Relaxed surfaces of LaBa4O5 (R-3m)

Miller indices refer to the conventional cell with roughly a = 3.9 Å, c = 47.2 Å. A slab's termination, or an adsorbate's site, needn't be the most stable one. Unless it was free, the lattice is the bulk crystal's, which may come from another functional.

A (1 0 -1 10) slab (16 Ba, 4 La and 20 O atoms), relaxed in r2SCAN:
40
Lattice="3.8283 0 0 0 19.3924 0 0 0 24.3832" pbc="T T F"
Ba 1.914 2.019 8.001
Ba 1.914 5.897 7.977
Ba 1.914 9.767 8.014
Ba 1.914 17.563 7.98
O 0 3.961 8.218
O 0 8.012 8.235
O 0 19.323 8.239
O 0 12.245 8.344
La 1.914 13.728 8.272
O 0 15.391 8.52
O 1.914 1.967 10.65
O 1.914 5.928 10.604
O 1.914 9.881 10.614
O 1.914 13.922 10.619
Ba 0 0.048 10.8
Ba 0 3.965 10.762
Ba 0 7.851 10.801
Ba 0 11.721 10.916
La 0 15.637 10.864
O 1.914 17.257 10.898
Ba 1.914 2.004 13.467
O 0 15.86 13.485
La 1.914 17.48 13.519
Ba 1.914 5.873 13.582
Ba 1.914 9.759 13.622
Ba 1.914 13.676 13.583
O 0 11.757 13.733
O 0 3.844 13.769
O 0 7.797 13.779
O 0 19.195 13.764
O 1.914 17.725 15.863
O 1.914 1.479 16.039
O 1.914 5.713 16.149
O 1.914 13.794 16.144
La 0 19.389 16.111
O 1.914 9.763 16.165
Ba 0 3.957 16.369
Ba 0 7.828 16.406
Ba 0 11.705 16.382
Ba 0 15.554 16.403

A (01-12) slab (16 Ba, 4 La and 20 O atoms), relaxed in r2SCAN:
40
Lattice="3.8283 0 0 0 16.0879 0 0 0 28.2832" pbc="T T F"
Ba 0 7.512 7.455
Ba 1.914 11.41 7.483
Ba 1.914 3.062 8.094
O 0 10.002 8.102
O 1.914 13.649 8.685
O 1.914 7.319 9.108
La 0 14.703 9.448
O 0 3.61 9.594
Ba 0 8.945 10.521
O 1.914 0.026 10.709
Ba 1.914 5.502 10.907
Ba 0 1.959 11.639
O 0 13.758 11.601
O 1.914 9.922 12.075
O 0 6.695 12.342
La 1.914 14.785 12.593
O 1.914 3.222 13.045
Ba 0 11.445 13.048
O 0 15.937 13.833
Ba 1.914 8.127 13.936
Ba 0 4.773 14.347
O 1.914 13.051 14.45
Ba 1.914 1.454 15.235
O 0 9.677 15.238
La 0 14.202 15.69
O 1.914 6.204 15.942
O 0 2.977 16.209
Ba 1.914 10.94 16.644
O 1.914 15.229 16.682
Ba 0 7.397 17.376
O 0 12.873 17.575
Ba 1.914 3.954 17.762
O 1.914 9.289 18.689
La 1.914 14.284 18.835
O 0 5.58 19.175
O 0 15.338 19.599
O 1.914 2.897 20.181
Ba 0 9.837 20.189
Ba 0 1.489 20.8
Ba 1.914 5.388 20.829

A (10-17) slab (16 Ba, 4 La and 20 O atoms), relaxed in r2SCAN with the first 15 atoms held:
40
Lattice="3.8283 0 0 -1.9141 17.7138 0 0 0 27.575" pbc="T T F"
O 1.914 6.685 11.763
Ba 0 8.615 12.055
O 1.914 10.63 12.305
Ba 0 12.462 12.644
O 1.914 14.674 12.799
La 0 16.266 13.255
O 0 0.145 13.71
Ba 1.914 2.356 13.865
O 0 4.188 14.204
Ba 1.914 6.203 14.454
O 0 8.133 14.746
Ba 1.914 10.063 15.037
O 0 12.078 15.287
Ba 1.914 13.91 15.627
O 0 16.121 15.782
Ba 1.914 0.05 7.167
O 0 1.385 8.122
Ba 1.914 3.484 8.405
O 0 5.293 8.934
Ba 1.914 7.169 9.046
O 0 9.226 9.499
Ba 1.914 10.981 9.583
O 0 13.312 10.173
La 1.914 14.816 10.318
Ba 0 0.86 10.727
O 0 16.398 10.907
O 1.914 2.746 11.008
Ba 0 4.729 11.499
La 1.914 17.667 16.197
O 1.914 1.548 16.669
Ba 0 4.039 17.043
O 1.914 5.885 17.068
Ba 0 7.769 17.505
O 1.914 9.747 17.609
Ba 0 11.546 18.124
O 1.914 13.591 18.138
O 1.914 17.248 18.506
Ba 0 15.25 18.865
La 1.914 1.305 19.066
O 0 2.52 19.109

A (1 0 -1 16) slab (20 Ba, 5 La and 25 O atoms), relaxed in r2SCAN with the first 21 atoms held:
50
Lattice="3.8283 0 0 0 23.8031 0 0 0 28.4296" pbc="T T F"
Ba 0 15.438 12.06
O 0 3.285 12.339
La 1.914 1.638 12.516
O 1.914 13.539 12.516
O 0 23.794 12.692
Ba 0 11.641 12.971
Ba 1.914 21.687 13.38
O 1.914 9.68 13.497
O 0 19.862 13.754
Ba 0 7.855 13.871
Ba 1.914 17.9 14.28
O 1.914 5.747 14.559
La 0 4.101 14.735
O 0 16.002 14.735
O 1.914 2.454 14.912
Ba 1.914 14.104 15.191
Ba 0 0.347 15.599
O 0 12.143 15.716
O 1.914 22.325 15.974
Ba 1.914 10.318 16.091
Ba 0 20.363 16.499
O 0 21.834 8.21
La 1.914 20.518 8.28
O 0 18.795 8.602
Ba 1.914 16.648 8.876
O 0 14.812 9.504
Ba 1.914 12.903 9.797
La 0 23.137 10.177
O 1.914 0.629 10.416
O 0 10.903 10.489
O 1.914 21.225 10.523
Ba 1.914 9.11 10.615
Ba 0 19.175 11.195
Ba 1.914 5.295 11.282
O 0 6.988 11.434
O 1.914 17.336 11.427
O 0 7.845 16.473
La 1.914 6.481 16.884
O 0 4.764 16.984
O 1.914 18.519 17.179
Ba 0 16.642 17.559
O 1.914 14.552 17.819
O 0 1.139 18.021
Ba 1.914 2.894 18.09
Ba 0 13.112 18.554
Ba 1.914 23.005 18.756
O 0 21.168 19.004
Ba 1.914 19.429 19.685
O 0 17.338 20.183
Ba 1.914 16.249 21.352

A (1 0 -1 16) slab (32 Ba, 8 La and 40 O atoms), relaxed in r2SCAN with the first 20 atoms held:
80
Lattice="3.8283 0 0 0 23.8031 0 0 0 35.0882" pbc="T T F"
Ba 0 0.347 15.599
O 0 12.143 15.716
O 1.914 22.325 15.974
Ba 1.914 10.318 16.091
Ba 0 20.363 16.499
O 0 8.21 16.778
La 1.914 6.563 16.955
O 1.914 18.465 16.955
O 0 4.917 17.131
Ba 0 16.567 17.41
Ba 1.914 2.809 17.819
O 1.914 14.605 17.936
O 0 0.984 18.193
Ba 0 12.78 18.31
Ba 1.914 22.826 18.719
O 1.914 10.673 18.998
La 0 9.026 19.174
O 0 20.928 19.174
O 1.914 7.379 19.351
Ba 1.914 19.03 19.63
O 0 21.824 8.24
La 1.914 20.473 8.304
O 0 18.827 8.645
Ba 1.914 16.582 8.879
O 0 14.851 9.488
Ba 1.914 12.828 9.759
La 0 23.067 10.188
O 1.914 0.575 10.423
O 0 10.941 10.431
O 1.914 21.202 10.548
Ba 1.914 9.103 10.653
Ba 0 19.093 11.243
Ba 1.914 5.366 11.433
O 0 7.07 11.446
O 1.914 17.278 11.422
Ba 0 15.337 12.053
O 1.914 13.439 12.327
La 1.914 1.682 12.444
O 0 3.395 12.423
O 0 0.078 12.805
Ba 0 11.586 12.951
O 1.914 9.62 13.322
Ba 1.914 21.701 13.379
O 0 19.888 13.8
Ba 0 7.846 13.881
Ba 1.914 17.864 14.335
O 1.914 5.718 14.482
La 0 4.104 14.718
O 0 15.998 14.78
O 1.914 2.45 14.908
Ba 1.914 14.069 15.216
Ba 0 5.304 20
O 0 17.151 20.297
O 1.914 3.44 20.442
Ba 1.914 15.273 20.481
Ba 0 1.517 20.953
O 0 13.174 21.259
La 1.914 11.458 21.366
O 1.914 23.426 21.468
O 0 9.884 21.62
Ba 0 21.535 21.875
Ba 1.914 7.79 22.214
O 1.914 19.494 22.641
O 0 6.008 22.808
Ba 0 17.693 22.856
Ba 1.914 4.069 23.133
O 1.914 15.289 23.12
La 0 13.888 23.502
O 1.914 12.185 23.63
O 0 2.192 23.868
Ba 1.914 0.313 24.23
O 0 22.024 24.476
O 1.914 8.57 24.681
Ba 0 10.313 24.676
Ba 1.914 20.545 25.155
Ba 0 6.66 25.396
O 1.914 4.775 25.684
Ba 0 3.088 26.345
O 1.914 0.929 26.857
Ba 0 23.681 28.025

A (10-17) slab (32 Ba, 8 La and 40 O atoms), relaxed in r2SCAN with the first 30 atoms held:
80
Lattice="7.6565 0 0 -1.9141 17.7138 0 0 0 27.7301" pbc="T T F"
O 0 7.083 11.832
O 3.828 7.083 11.832
Ba 1.914 9.099 12.082
Ba 5.742 9.099 12.082
O 0 11.029 12.374
O 3.828 11.029 12.374
Ba 1.914 12.959 12.665
Ba 5.742 12.959 12.665
O 0 14.974 12.915
O 3.828 14.974 12.915
Ba 1.914 16.806 13.255
Ba 5.742 16.806 13.255
O 1.914 1.303 13.41
O 5.742 1.303 13.41
La 0 2.896 13.865
La 3.828 2.896 13.865
O 1.914 4.488 14.32
O 5.742 4.488 14.32
Ba 0 6.699 14.475
Ba 3.828 6.699 14.475
O 1.914 8.531 14.815
O 5.742 8.531 14.815
Ba 0 10.546 15.065
Ba 3.828 10.546 15.065
O 1.914 12.477 15.356
O 5.742 12.477 15.356
Ba 0 14.407 15.648
Ba 3.828 14.407 15.648
O 1.914 16.422 15.898
O 5.742 16.422 15.898
La -0.002 0.693 7.984
Ba -0.001 4.284 8.076
Ba 3.828 3.669 8.306
O 1.584 2.116 8.627
O 6.068 2.113 8.631
Ba 3.83 7.551 8.924
O 1.995 5.637 8.951
O 5.66 5.638 8.95
Ba 0.002 7.789 9.014
O 1.881 9.527 9.519
O 5.776 9.521 9.516
Ba 3.829 11.39 9.603
Ba -0.008 11.5 9.601
O 1.915 13.437 10.066
O 5.753 13.436 10.124
Ba 0.026 15.229 10.11
Ba 3.83 15.178 10.088
O 0.002 0.005 10.25
O 1.901 17.666 10.804
La 1.953 1.49 10.908
La 5.695 1.479 10.907
O 3.83 3.084 11.185
Ba 1.907 5.262 11.466
Ba 5.75 5.259 11.465
O -0.003 3.098 11.554
O 3.831 2.693 16.176
Ba 1.921 0.529 16.264
Ba 5.735 0.532 16.265
O -0.002 2.707 16.545
La 1.876 4.302 16.822
La 5.79 4.313 16.823
O 0.013 5.84 16.926
O 3.826 5.787 17.48
Ba 1.888 8.276 17.62
Ba 5.741 8.327 17.642
O 3.818 10.07 17.606
O -0.001 10.068 17.664
Ba 1.922 12.006 18.129
Ba 5.742 12.116 18.127
O 0.033 13.978 18.212
O 3.794 13.984 18.214
Ba 1.912 15.717 18.717
O 1.833 0.154 18.779
O 5.825 0.154 18.78
Ba 5.741 15.954 18.807
O 2.245 3.676 19.103
O 5.417 3.679 19.099
Ba 0.001 2.122 19.424
Ba 3.829 1.508 19.654
La 3.83 5.099 19.747
